Relaxed structures from a DFT study of these cases:
- RuO4 adsorbed on a full inhibitor layer of (dimethylamino)dimethyl(octyl)silane (bound by SiMe2(nOct)(NMe2) → SiC12H28N* + ½ H2; 1.3 per nm²) on bare Cu(111)
- the reaction RuO4 → RuO3* + O* at a full inhibitor layer of (dimethylamino)dimethyl(octyl)silane (bound by SiMe2(nOct)(NMe2) → SiC12H28N* + ½ H2; 1.3 per nm²) on bare Cu(111)
- RuO4 adsorbed on a full inhibitor layer of (dimethylamino)dimethyl(octyl)silane (bound by SiMe2(nOct)(NMe2) → SiC12H28N* + ½ H2; 1.3 per nm²), less one molecule per cell, on bare Cu(111)
- the reaction RuO4 → RuO3* + O* at a full inhibitor layer of (dimethylamino)dimethyl(octyl)silane (bound by SiMe2(nOct)(NMe2) → SiC12H28N* + ½ H2; 1.3 per nm²), less one molecule per cell, on bare Cu(111)

They can include metastable forms and reference structures, such as a clean host or a free molecule. Learned potentials proposed many of the starting structures, and made any amorphous part.

A slab (C24Cu108H56N2O4RuSi2), relaxed in r2SCAN+rVV10 with the first 54 atoms held:
197
Lattice="13.0813 0 0 -6.5407 11.3288 0 0 0 27.5" pbc="T T F"
Cu 2.907 0 6
Cu 7.267 0 6
Cu 11.628 0 6
Cu 0.727 1.259 6
Cu 5.087 1.259 6
Cu 9.448 1.259 6
Cu -1.454 2.518 6
Cu 2.907 2.518 6
Cu 7.267 2.518 6
Cu 0.727 3.776 6
Cu 5.087 3.776 6
Cu 9.448 3.776 6
Cu -1.454 5.035 6
Cu 2.907 5.035 6
Cu 7.267 5.035 6
Cu -3.634 6.294 6
Cu 0.727 6.294 6
Cu 5.087 6.294 6
Cu -1.454 7.553 6
Cu 2.907 7.553 6
Cu 7.267 7.553 6
Cu -3.634 8.811 6
Cu 0.727 8.811 6
Cu 5.087 8.811 6
Cu -5.814 10.07 6
Cu -1.453 10.07 6
Cu 2.907 10.07 6
Cu 1.454 0 8.055
Cu 5.814 0 8.055
Cu 10.174 0 8.055
Cu -0.727 1.259 8.055
Cu 3.634 1.259 8.055
Cu 7.994 1.259 8.055
Cu 1.454 2.518 8.055
Cu 5.814 2.518 8.055
Cu 10.174 2.518 8.055
Cu -0.727 3.776 8.055
Cu 3.634 3.776 8.055
Cu 7.994 3.776 8.055
Cu -2.907 5.035 8.055
Cu 1.454 5.035 8.055
Cu 5.814 5.035 8.055
Cu -0.727 6.294 8.055
Cu 3.634 6.294 8.055
Cu 7.994 6.294 8.055
Cu -2.907 7.553 8.055
Cu 1.454 7.553 8.055
Cu 5.814 7.553 8.055
Cu -5.087 8.811 8.055
Cu -0.727 8.811 8.055
Cu 3.634 8.811 8.055
Cu -2.907 10.07 8.055
Cu 1.454 10.07 8.055
Cu 5.814 10.07 8.055
Cu 6.548 1.208 10.106
Cu 2.171 1.258 10.07
Cu 10.904 1.257 10.117
Cu -0.013 2.518 10.118
Cu 4.369 2.523 10.089
Cu 8.72 2.517 10.104
Cu 10.882 3.746 10.088
Cu 6.538 3.768 10.076
Cu 0.003 5.021 10.078
Cu 4.333 5.025 10.143
Cu 8.706 5.022 10.142
Cu -2.199 6.299 10.071
Cu 2.179 6.26 10.136
Cu 6.534 6.281 10.089
Cu 0.002 7.55 10.109
Cu 4.389 7.51 10.105
Cu 8.719 7.531 10.103
Cu -2.176 8.828 10.142
Cu 2.178 8.794 10.071
Cu 6.535 8.812 10.072
Cu -4.376 10.065 10.076
Cu -0.037 10.06 10.133
Cu 4.327 10.057 10.097
Cu -2.186 11.305 10.117
Cu 2.164 11.309 10.094
Cu 6.526 11.319 10.082
Cu 2.169 3.788 10.166
Cu -1.481 5.016 11.97
Cu 0.731 1.208 12.102
Cu 9.45 1.244 12.113
Cu 5.087 1.257 12.088
Cu 2.912 2.472 12.089
Cu 7.263 2.451 12.077
Cu 5.094 3.731 12.129
Cu 7.209 5.028 12.146
Cu 0.779 6.296 12.145
Cu 2.957 7.519 12.062
Cu -1.499 7.624 12.128
Cu 7.247 7.589 12.09
Cu -3.687 8.834 12.109
Cu 0.763 8.817 12.099
Cu 5.088 8.803 12.087
Cu 7.249 10.068 12.131
Cu -3.675 11.326 12.099
Cu 5.082 11.299 12.117
Cu 11.601 2.44 12.236
Cu 0.741 3.728 12.199
Cu 9.373 3.722 12.213
Cu 5.114 6.257 12.234
Cu 9.374 6.354 12.188
Cu 2.925 10.062 12.158
Cu 0.744 11.276 12.234
Cu 2.899 5.007 12.371
Cu -1.513 10.12 12.35
O -0.703 6.405 13.449
O 9.992 5.064 13.536
O -0.71 3.701 13.566
C 5.839 5.158 13.921
C 1.331 9.902 13.863
H 1.144 8.814 14.038
H 5.839 4.067 14.124
H 2.357 10.043 14.248
H 6.815 5.493 14.315
H 3.713 7.976 14.421
H 8.986 1.283 14.502
H 6.197 8.126 14.478
H 6.619 1.773 14.608
H 2.101 3.006 14.577
H 3.873 2.99 14.588
N 2.999 4.919 14.591
Ru -1.511 5.112 14.622
H -5.791 10.298 14.585
N -1.498 10.27 14.608
H 4.35 0.935 14.699
H -2.907 8.693 14.652
H -3.464 11.036 14.677
H -1.229 8.175 14.843
H 4.85 10.224 14.82
H 0.932 4.983 14.916
H 1.702 6.576 14.871
C 2.991 3.497 14.986
H -0.401 1.148 15.095
Si 4.524 5.721 15.112
C -1.944 8.952 15.11
Si 0.187 10.648 15.126
C -2.469 11.277 15.069
C 1.82 5.548 15.211
C 4.272 7.567 15.276
C 7.037 1.146 15.408
C 5.612 8.295 15.398
C 8.551 1.396 15.508
H 8.47 3.549 15.465
H 1.261 1.077 15.643
C 5.487 9.798 15.612
C 6.842 10.49 15.576
C 0.261 0.662 15.826
H 10.027 2.889 15.929
H 9.03 0.624 16.126
C 8.944 2.762 16.064
H 2.974 3.382 16.077
H 3.658 7.755 16.168
H 6.21 7.866 16.211
H -2.073 8.965 16.199
H -2.534 11.303 16.167
H 6.535 1.437 16.339
O -1.484 5.277 16.292
H 1.874 5.526 16.309
H -5.568 10.018 16.306
H 8.821 5.544 16.604
H 4.976 9.989 16.562
H 0.445 8.717 16.704
H 5.304 4.071 16.836
C 4.916 5.092 16.835
H -4.309 8.076 16.789
C 0.485 9.806 16.778
H -0.583 3.103 16.854
C -0.167 1.029 17.243
H 1.476 10.076 17.153
H 5.677 5.73 17.287
H 11.864 0.758 17.401
H 1.056 2.788 17.379
C 8.617 2.922 17.548
H 4.038 5.126 17.487
H -0.244 10.117 17.532
C 0.01 2.508 17.555
H 7.53 2.956 17.693
C 8.706 5.479 17.693
H 7.629 5.524 17.898
C -4.318 7.998 17.88
H 0.414 0.431 17.959
H 10.33 4.128 18.028
H 8.966 2.023 18.073
H -2.633 6.663 18.065
C 9.25 4.15 18.197
H 7.72 8.07 18.203
C -3.695 6.684 18.328
H -3.788 8.866 18.282
C -0.378 2.861 18.983
H -1.407 2.562 19.194
H -0.305 3.936 19.162
H 9.1 4.099 19.282
H -3.75 6.601 19.42
H 0.267 2.353 19.704

A slab (C24Cu108H56N2O4RuSi2), relaxed in r2SCAN+rVV10 with the first 54 atoms held:
197
Lattice="13.0813 0 0 -6.5407 11.3288 0 0 0 27.5" pbc="T T F"
Cu 2.907 0 6
Cu 7.267 0 6
Cu 11.628 0 6
Cu 0.727 1.259 6
Cu 5.087 1.259 6
Cu 9.448 1.259 6
Cu -1.454 2.518 6
Cu 2.907 2.518 6
Cu 7.267 2.518 6
Cu 0.727 3.776 6
Cu 5.087 3.776 6
Cu 9.448 3.776 6
Cu -1.454 5.035 6
Cu 2.907 5.035 6
Cu 7.267 5.035 6
Cu -3.634 6.294 6
Cu 0.727 6.294 6
Cu 5.087 6.294 6
Cu -1.454 7.553 6
Cu 2.907 7.553 6
Cu 7.267 7.553 6
Cu -3.634 8.811 6
Cu 0.727 8.811 6
Cu 5.087 8.811 6
Cu -5.814 10.07 6
Cu -1.453 10.07 6
Cu 2.907 10.07 6
Cu 1.454 0 8.055
Cu 5.814 0 8.055
Cu 10.174 0 8.055
Cu -0.727 1.259 8.055
Cu 3.634 1.259 8.055
Cu 7.994 1.259 8.055
Cu 1.454 2.518 8.055
Cu 5.814 2.518 8.055
Cu 10.174 2.518 8.055
Cu -0.727 3.776 8.055
Cu 3.634 3.776 8.055
Cu 7.994 3.776 8.055
Cu -2.907 5.035 8.055
Cu 1.454 5.035 8.055
Cu 5.814 5.035 8.055
Cu -0.727 6.294 8.055
Cu 3.634 6.294 8.055
Cu 7.994 6.294 8.055
Cu -2.907 7.553 8.055
Cu 1.454 7.553 8.055
Cu 5.814 7.553 8.055
Cu -5.087 8.811 8.055
Cu -0.727 8.811 8.055
Cu 3.634 8.811 8.055
Cu -2.907 10.07 8.055
Cu 1.454 10.07 8.055
Cu 5.814 10.07 8.055
Cu 6.548 1.21 10.101
Cu 2.166 1.252 10.067
Cu 10.903 1.255 10.11
Cu -0.012 2.516 10.112
Cu 4.359 2.505 10.056
Cu 8.719 2.519 10.104
Cu 10.88 3.749 10.087
Cu 6.543 3.775 10.076
Cu 0.004 5.02 10.076
Cu 4.342 5.038 10.133
Cu -2.198 6.298 10.072
Cu 2.18 6.261 10.13
Cu 6.54 6.279 10.089
Cu 0.002 7.549 10.111
Cu 4.389 7.517 10.097
Cu 8.716 7.526 10.108
Cu -2.175 8.823 10.146
Cu 2.172 8.796 10.068
Cu 6.539 8.802 10.076
Cu -4.375 10.06 10.071
Cu -0.039 10.06 10.13
Cu 4.328 10.056 10.09
Cu -2.189 11.299 10.115
Cu 2.16 11.312 10.088
Cu 6.525 11.316 10.078
Cu 2.177 3.789 10.154
Cu 8.704 5.023 10.151
Cu -1.475 5.018 11.968
Cu 2.956 7.532 12.048
Cu 0.727 1.199 12.102
Cu 5.081 1.248 12.075
Cu 9.441 1.249 12.104
Cu 2.905 2.461 12.073
Cu 7.249 2.466 12.085
Cu 5.077 3.698 12.052
Cu 0.792 6.294 12.143
Cu -1.488 7.614 12.137
Cu 7.25 7.574 12.11
Cu -3.691 8.824 12.109
Cu 0.758 8.826 12.1
Cu 5.089 8.823 12.08
Cu 2.92 10.072 12.14
Cu 7.247 10.059 12.132
Cu -3.685 11.318 12.095
Cu 5.081 11.303 12.114
Cu 11.599 2.437 12.215
Cu 0.772 3.729 12.181
Cu 9.369 3.727 12.223
Cu 7.18 5.011 12.181
Cu 5.135 6.286 12.222
Cu 9.387 6.344 12.192
Cu 0.733 11.283 12.227
Cu 2.953 5.017 12.349
Cu -1.531 10.117 12.362
O -0.681 3.696 13.526
O 10.038 5.064 13.539
O -0.663 6.41 13.47
C 1.263 9.952 13.865
C 6.072 5.785 14.015
H 1.085 8.863 14.047
H 6.492 4.796 14.272
H 3.462 8.098 14.315
H 2.284 10.104 14.251
H 2.739 2.891 14.438
H 6.805 6.517 14.387
H 8.892 1.32 14.504
H 4.476 3.25 14.539
N 3.212 4.953 14.516
H 6.513 1.819 14.576
Ru -1.45 5.084 14.618
H -2.938 8.68 14.64
H 5.878 8.651 14.562
N -1.567 10.288 14.597
H 4.228 0.937 14.698
H -3.553 11.003 14.693
H 1.154 4.646 14.817
H 1.644 6.347 14.832
H -1.248 8.196 14.821
H 4.353 10.566 14.765
C 3.486 3.553 14.895
C 1.931 5.342 15.141
Si 4.57 6.001 15.096
C -1.98 8.957 15.095
Si 0.112 10.698 15.121
H -6.283 10.897 15.104
C -2.559 11.271 15.069
H 11.944 1.568 15.187
C 4.008 7.782 15.216
C 6.93 1.205 15.386
H 8.323 3.623 15.357
C 5.208 8.707 15.435
C 8.44 1.477 15.497
C 4.859 10.171 15.66
H 9.891 3.011 15.841
H 1.313 1.73 15.888
C 6.093 11.012 15.942
C 8.812 2.871 15.988
H 3.439 3.418 15.982
C 12.336 1.165 16.13
H 3.304 7.876 16.054
H 8.916 0.74 16.157
H 1.984 5.298 16.238
H -2.105 8.963 16.184
H -2.608 11.295 16.169
H 6.415 1.5 16.31
O -1.354 5.189 16.288
H 8.836 5.65 16.339
H 5.803 8.353 16.286
H 0.273 3.04 16.435
H -4.571 8.245 16.49
H 4.145 10.26 16.49
C 0.477 1.971 16.56
H 0.387 8.783 16.714
C 0.415 9.873 16.781
H 6.6 10.607 16.827
H 11.54 1.29 16.878
H 5.49 4.523 16.909
C 4.917 5.451 16.859
H 1.402 10.157 17.154
H 3.992 5.312 17.426
C 8.645 5.655 17.42
H 5.496 6.222 17.371
C 8.492 3.102 17.464
H 7.558 5.711 17.541
H -0.319 10.182 17.531
H 7.406 3.148 17.614
C -4.515 8.179 17.581
H -2.746 6.937 17.743
H 3.012 2.163 17.817
H 10.224 4.291 17.933
H -4.013 9.08 17.945
C 0.896 1.722 18.007
H 8.841 2.229 18.032
C 9.137 4.358 18.049
C -3.805 6.905 18.023
H 7.54 8.2 17.962
H 1.062 0.653 18.173
H 2.021 3.562 18.242
C 2.15 2.489 18.407
H 0.067 2.01 18.664
H 8.935 4.392 19.126
H -3.834 6.836 19.117
H 2.398 2.341 19.46

A slab (C24Cu108H56N2Si2), relaxed in r2SCAN+rVV10 with the first 54 atoms held:
192
Lattice="13.0813 0 0 -6.5407 11.3288 0 0 0 27.5" pbc="T T F"
Cu 2.907 0 6
Cu 7.267 0 6
Cu 11.628 0 6
Cu 0.727 1.259 6
Cu 5.087 1.259 6
Cu 9.448 1.259 6
Cu -1.454 2.518 6
Cu 2.907 2.518 6
Cu 7.267 2.518 6
Cu 0.727 3.776 6
Cu 5.087 3.776 6
Cu 9.448 3.776 6
Cu -1.454 5.035 6
Cu 2.907 5.035 6
Cu 7.267 5.035 6
Cu -3.634 6.294 6
Cu 0.727 6.294 6
Cu 5.087 6.294 6
Cu -1.454 7.553 6
Cu 2.907 7.553 6
Cu 7.267 7.553 6
Cu -3.634 8.811 6
Cu 0.727 8.811 6
Cu 5.087 8.811 6
Cu -5.814 10.07 6
Cu -1.453 10.07 6
Cu 2.907 10.07 6
Cu 1.454 0 8.055
Cu 5.814 0 8.055
Cu 10.174 0 8.055
Cu -0.727 1.259 8.055
Cu 3.634 1.259 8.055
Cu 7.994 1.259 8.055
Cu 1.454 2.518 8.055
Cu 5.814 2.518 8.055
Cu 10.174 2.518 8.055
Cu -0.727 3.776 8.055
Cu 3.634 3.776 8.055
Cu 7.994 3.776 8.055
Cu -2.907 5.035 8.055
Cu 1.454 5.035 8.055
Cu 5.814 5.035 8.055
Cu -0.727 6.294 8.055
Cu 3.634 6.294 8.055
Cu 7.994 6.294 8.055
Cu -2.907 7.553 8.055
Cu 1.454 7.553 8.055
Cu 5.814 7.553 8.055
Cu -5.087 8.811 8.055
Cu -0.727 8.811 8.055
Cu 3.634 8.811 8.055
Cu -2.907 10.07 8.055
Cu 1.454 10.07 8.055
Cu 5.814 10.07 8.055
Cu 2.166 1.248 10.076
Cu 6.549 1.217 10.112
Cu 10.898 1.25 10.092
Cu -0.008 2.503 10.088
Cu 4.35 2.508 10.072
Cu 8.717 2.511 10.083
Cu 2.181 3.793 10.132
Cu 6.533 3.778 10.084
Cu 10.891 3.766 10.096
Cu -0.017 5.019 10.082
Cu 4.337 5.041 10.144
Cu 8.691 5.026 10.126
Cu -2.189 6.281 10.083
Cu 2.179 6.263 10.121
Cu 6.531 6.281 10.102
Cu 4.378 7.521 10.113
Cu 8.718 7.535 10.093
Cu 0.002 7.556 10.102
Cu -2.176 8.82 10.14
Cu 2.174 8.803 10.079
Cu 6.54 8.797 10.087
Cu -4.37 10.055 10.087
Cu -0.029 10.06 10.135
Cu 4.336 10.061 10.104
Cu -2.184 11.297 10.123
Cu 2.166 11.319 10.093
Cu 6.534 11.315 10.09
Cu 11.624 0.001 12.128
Cu 0.698 1.251 12.137
Cu 5.078 1.254 12.088
Cu 9.461 1.278 12.102
Cu 2.882 2.478 12.085
Cu 7.268 2.487 12.088
Cu 11.613 2.513 12.144
Cu 5.078 3.715 12.073
Cu 0.685 3.753 12.11
Cu 9.434 3.776 12.138
Cu -1.475 5.017 12.139
Cu 0.693 6.267 12.098
Cu 9.446 6.283 12.133
Cu -1.474 7.523 12.11
Cu 2.931 7.519 12.068
Cu 7.277 7.564 12.123
Cu -3.673 8.793 12.13
Cu 0.722 8.763 12.132
Cu 5.093 8.82 12.097
Cu 2.916 10.071 12.14
Cu 7.252 10.066 12.142
Cu -3.692 11.322 12.105
Cu 7.252 5.016 12.203
Cu 5.139 6.266 12.238
Cu 0.741 11.279 12.213
Cu 2.892 5.019 12.335
Cu -1.521 10.092 12.333
C 1.31 10.03 13.846
H 1.118 8.943 14.028
C 5.909 5.735 14.066
H 2.333 10.165 14.23
H 6.294 4.727 14.293
H 3.329 8.072 14.322
H 8.868 1.33 14.354
H 2.536 2.903 14.449
H 6.484 1.894 14.545
N 3.038 4.958 14.535
H 6.666 6.432 14.452
H 4.27 3.237 14.612
H 5.747 8.598 14.574
N -1.489 10.287 14.6
H 4.178 0.878 14.744
H 0.95 4.722 14.729
H -1.027 8.217 14.745
H -2.749 8.591 14.652
H 4.275 10.548 14.727
H -3.516 10.865 14.749
H 1.506 6.398 14.772
C 3.274 3.557 14.932
H 11.915 1.531 15.113
H 8.312 3.697 15.062
C 1.742 5.382 15.097
Si 4.406 5.981 15.127
C -1.795 8.923 15.074
Si 0.167 10.78 15.1
H 6.712 10.834 15.112
C -2.533 11.193 15.109
C 3.865 7.769 15.234
C 6.954 1.295 15.338
C 8.466 1.571 15.353
H 9.927 3.132 15.43
C 5.074 8.682 15.443
C 4.749 10.155 15.639
C 8.871 2.998 15.698
H 1.253 1.655 15.912
H 8.827 5.868 15.872
C 5.992 10.979 15.932
H 8.975 0.889 16.046
H 3.185 3.428 16.017
H -4.681 8.449 15.982
C 12.258 1.14 16.081
H 3.156 7.885 16.065
H 1.744 5.342 16.196
H -1.869 8.892 16.167
H -2.559 11.202 16.21
H 6.493 1.594 16.288
H 5.657 8.333 16.303
H 0.232 2.997 16.397
C 0.399 1.924 16.548
H 4.019 10.273 16.451
H 11.434 1.299 16.789
H 0.564 8.929 16.753
C 0.509 10.019 16.787
H 6.472 10.586 16.835
H 5.29 4.48 16.937
C 4.751 5.429 16.895
C 8.708 5.883 16.964
C -4.567 8.412 17.07
C 8.689 3.333 17.173
H 7.628 5.861 17.153
H -2.744 7.254 17.209
H 1.469 10.384 17.161
H 10.409 4.613 17.33
H 7.621 3.37 17.424
H 5.369 6.178 17.397
H -4.088 9.342 17.389
H 3.833 5.324 17.48
C -3.793 7.179 17.515
H 7.51 8.4 17.501
H -0.251 10.296 17.524
C 9.342 4.646 17.587
H 9.114 2.516 17.769
H 2.882 2.109 17.889
C 0.758 1.684 18.012
H 0.905 0.614 18.188
H 1.893 3.512 18.295
C 2.005 2.436 18.455
H -0.093 1.981 18.636
H -3.785 7.132 18.61
H 9.292 4.743 18.677
H 2.219 2.276 19.513

A slab (C24Cu108H56N2Si2), relaxed in r2SCAN+rVV10 with the first 54 atoms held:
192
Lattice="13.0813 0 0 -6.5407 11.3288 0 0 0 27.5" pbc="T T F"
Cu 2.907 0 6
Cu 7.267 0 6
Cu 11.628 0 6
Cu 0.727 1.259 6
Cu 5.087 1.259 6
Cu 9.448 1.259 6
Cu -1.454 2.518 6
Cu 2.907 2.518 6
Cu 7.267 2.518 6
Cu 0.727 3.776 6
Cu 5.087 3.776 6
Cu 9.448 3.776 6
Cu -1.454 5.035 6
Cu 2.907 5.035 6
Cu 7.267 5.035 6
Cu -3.634 6.294 6
Cu 0.727 6.294 6
Cu 5.087 6.294 6
Cu -1.454 7.553 6
Cu 2.907 7.553 6
Cu 7.267 7.553 6
Cu -3.634 8.811 6
Cu 0.727 8.811 6
Cu 5.087 8.811 6
Cu -5.814 10.07 6
Cu -1.453 10.07 6
Cu 2.907 10.07 6
Cu 1.454 0 8.055
Cu 5.814 0 8.055
Cu 10.174 0 8.055
Cu -0.727 1.259 8.055
Cu 3.634 1.259 8.055
Cu 7.994 1.259 8.055
Cu 1.454 2.518 8.055
Cu 5.814 2.518 8.055
Cu 10.174 2.518 8.055
Cu -0.727 3.776 8.055
Cu 3.634 3.776 8.055
Cu 7.994 3.776 8.055
Cu -2.907 5.035 8.055
Cu 1.454 5.035 8.055
Cu 5.814 5.035 8.055
Cu -0.727 6.294 8.055
Cu 3.634 6.294 8.055
Cu 7.994 6.294 8.055
Cu -2.907 7.553 8.055
Cu 1.454 7.553 8.055
Cu 5.814 7.553 8.055
Cu -5.087 8.811 8.055
Cu -0.727 8.811 8.055
Cu 3.634 8.811 8.055
Cu -2.907 10.07 8.055
Cu 1.454 10.07 8.055
Cu 5.814 10.07 8.055
Cu 2.167 1.248 10.076
Cu 6.55 1.217 10.113
Cu 10.898 1.248 10.092
Cu -0.007 2.502 10.089
Cu 4.351 2.508 10.072
Cu 8.718 2.51 10.084
Cu 2.182 3.792 10.133
Cu 6.534 3.777 10.085
Cu 10.892 3.765 10.097
Cu -0.017 5.019 10.084
Cu 4.338 5.039 10.145
Cu 8.693 5.025 10.126
Cu -2.189 6.281 10.084
Cu 2.18 6.263 10.12
Cu 6.532 6.279 10.101
Cu 4.379 7.519 10.114
Cu 8.718 7.534 10.091
Cu 0.002 7.555 10.103
Cu -2.175 8.82 10.138
Cu 2.173 8.802 10.079
Cu 6.541 8.796 10.087
Cu -4.371 10.056 10.086
Cu -0.03 10.06 10.136
Cu 4.335 10.06 10.104
Cu -2.184 11.297 10.122
Cu 2.165 11.318 10.094
Cu 6.534 11.314 10.091
Cu 0.7 1.249 12.137
Cu 5.08 1.254 12.087
Cu 9.462 1.276 12.103
Cu 2.884 2.477 12.086
Cu 7.271 2.485 12.092
Cu 11.614 2.511 12.144
Cu 5.081 3.714 12.075
Cu 0.688 3.752 12.113
Cu 9.435 3.774 12.143
Cu -1.473 5.017 12.141
Cu 0.695 6.267 12.101
Cu 9.447 6.282 12.133
Cu -1.472 7.524 12.113
Cu 2.931 7.519 12.067
Cu 7.278 7.562 12.12
Cu -3.67 8.793 12.122
Cu 0.722 8.764 12.133
Cu 5.093 8.818 12.097
Cu 2.915 10.069 12.142
Cu 7.252 10.064 12.144
Cu -3.692 11.321 12.104
Cu 5.084 11.328 12.129
Cu 7.252 5.015 12.203
Cu 5.139 6.265 12.24
Cu 0.739 11.278 12.216
Cu 2.893 5.018 12.335
Cu -1.522 10.092 12.334
C 1.3 10.022 13.85
H 1.113 8.934 14.031
C 5.913 5.721 14.065
H 2.323 10.163 14.235
H 6.29 4.71 14.292
H 3.358 8.078 14.32
H 8.852 1.328 14.363
H 2.523 2.91 14.451
N 3.038 4.962 14.539
H 6.674 6.413 14.45
H 6.478 1.878 14.559
H 4.258 3.234 14.617
H 5.782 8.586 14.613
N -1.51 10.291 14.602
H 4.195 0.9 14.723
H 0.948 4.739 14.732
H -2.812 8.629 14.658
H 4.307 10.533 14.717
H -3.525 10.911 14.731
H 1.514 6.412 14.774
H -1.102 8.212 14.761
C 3.264 3.56 14.936
H 11.919 1.507 15.086
C 1.744 5.395 15.099
Si 4.413 5.976 15.128
C -1.852 8.939 15.083
Si 0.153 10.763 15.105
C -2.539 11.222 15.096
H 8.268 3.684 15.151
C 3.881 7.767 15.237
H 6.738 10.824 15.168
C 6.945 1.278 15.353
C 8.457 1.553 15.368
H 9.906 3.129 15.417
C 5.091 8.676 15.466
C 4.76 10.15 15.644
C 8.866 2.974 15.735
H 8.969 0.857 16.045
H 1.244 1.654 15.951
H 3.174 3.431 16.021
H 8.701 5.819 16.002
C 5.992 10.981 15.961
C 12.244 1.143 16.07
H 3.162 7.884 16.059
H -4.762 8.384 16.124
H 1.745 5.356 16.199
H -1.931 8.915 16.177
H -2.573 11.242 16.196
H 6.483 1.578 16.302
H 0.207 3.014 16.339
H 5.653 8.332 16.342
H 4.009 10.272 16.437
C 0.368 1.949 16.544
H 0.536 8.892 16.737
H 11.402 1.311 16.755
C 0.487 9.982 16.784
H 5.286 4.47 16.941
C 4.757 5.425 16.895
H 6.444 10.609 16.888
C 8.686 5.82 17.099
C 8.761 3.265 17.227
H -2.761 7.2 17.224
C -4.597 8.346 17.205
H 1.448 10.336 17.165
H -2.635 4.598 17.308
H 7.63 5.775 17.392
H 5.385 6.17 17.39
H 7.711 3.255 17.545
H 3.839 5.332 17.484
H -4.108 9.278 17.499
H -0.274 10.253 17.522
C 9.4 4.588 17.64
C -3.786 7.121 17.604
H 7.502 8.326 17.684
H 9.252 2.449 17.771
C 0.674 1.776 18.029
H 2.805 2.178 17.96
H 0.802 0.714 18.261
H 1.815 3.607 18.262
C 1.912 2.539 18.478
H -0.195 2.111 18.608
H 9.423 4.65 18.734
H -3.701 7.081 18.696
H 2.087 2.433 19.551
